Relaxed structures: In0.25Ga0.75As/Al0.1875Ga0.8125As on GaAs(001)

Each layer is strained to the substrate's lattice, and an alloy is one quasirandom cell.

A superlattice of the two layers (Al4As48Ga37In7), relaxed in r2SCAN:
96
Lattice="7.9917 0 0 0 7.9917 0 0 0 34.5567" pbc="T T T"
Ga 4.049 0.003 0.737
In 7.946 0.003 0.73
Ga 4.037 3.992 0.735
Ga 7.944 3.992 0.715
As 1.988 3.994 2.044
As 2.095 0.001 2.136
As 5.995 3.985 2.234
As 5.907 0.01 2.324
In 2.007 2.023 3.709
Ga 5.975 2.015 3.731
In 2.007 5.968 3.706
Ga 5.977 5.975 3.686
As 7.901 1.999 5.234
As 4.102 5.98 5.218
As 7.881 5.991 5.198
As 4.079 2.009 5.255
Ga 4.042 4.012 6.63
Ga 7.937 4.011 6.63
Ga 4.044 7.974 6.63
Ga 7.939 7.974 6.629
As 2.006 4.082 7.96
As 1.997 7.903 7.979
As 5.991 0.001 8.11
As 5.977 3.997 8.093
In 2.02 2.008 9.508
Ga 5.977 2.012 9.506
Ga 2.02 5.979 9.488
Ga 5.982 5.983 9.501
As 7.984 5.911 10.87
As 4.108 1.992 11.05
As 7.885 2.086 10.967
As 4.017 5.996 10.955
Ga 4.046 4.016 12.414
Ga 7.929 4.024 12.408
Ga 4.062 7.969 12.431
In 7.932 7.967 12.435
As 1.989 4.001 13.712
As 2.099 7.99 13.818
As 5.986 4.025 13.935
As 5.901 7.973 14.041
In 2.012 2.032 15.379
Ga 5.969 2.028 15.393
In 2.012 5.963 15.388
Ga 5.968 5.972 15.436
As 4.081 2.024 16.93
As 7.897 2.002 16.89
As 4.073 5.971 16.95
As 7.905 5.992 16.908
Ga 4.03 0.006 18.316
Al 7.959 0.006 18.3
Ga 7.954 3.993 18.311
Ga 4.028 3.992 18.359
As 1.995 0.005 19.685
As 1.986 3.992 19.704
As 6 0.003 19.755
As 6.002 3.994 19.777
Ga 1.996 1.995 21.122
Ga 1.996 5.997 21.115
Ga 5.995 1.994 21.166
Ga 5.995 5.999 21.161
As 3.985 5.994 22.548
As 0.011 1.996 22.557
As 3.985 1.998 22.552
As 0.011 5.996 22.553
Ga 3.99 -0.001 23.963
Al 0.005 3.997 23.956
Ga 3.99 3.997 23.963
Al 0.005 7.991 23.956
As 1.993 -0.001 25.369
As 5.998 -0.001 25.362
As 1.995 3.996 25.372
As 5.996 3.996 25.366
Ga 1.997 1.996 26.778
Ga 5.994 1.996 26.779
Ga 1.997 5.995 26.779
Ga 5.994 5.995 26.78
As 0.004 1.993 28.197
As 3.993 1.986 28.181
As 0.004 5.998 28.196
As 3.993 6.005 28.18
Ga 0.008 3.996 29.603
Ga 3.99 3.996 29.559
Al 0.01 7.991 29.614
Ga 3.991 7.991 29.609
As 2.025 3.997 31.002
As 5.971 3.996 30.967
As 2.003 7.99 31.043
As 5.994 7.99 31.006
Ga 2.027 2.016 32.439
Ga 5.975 2.015 32.388
Ga 2.027 5.974 32.445
Ga 5.976 5.975 32.39
As 7.971 2.086 33.768
As 7.969 5.905 33.776
As 4.03 1.999 33.866
As 4.032 5.992 33.872
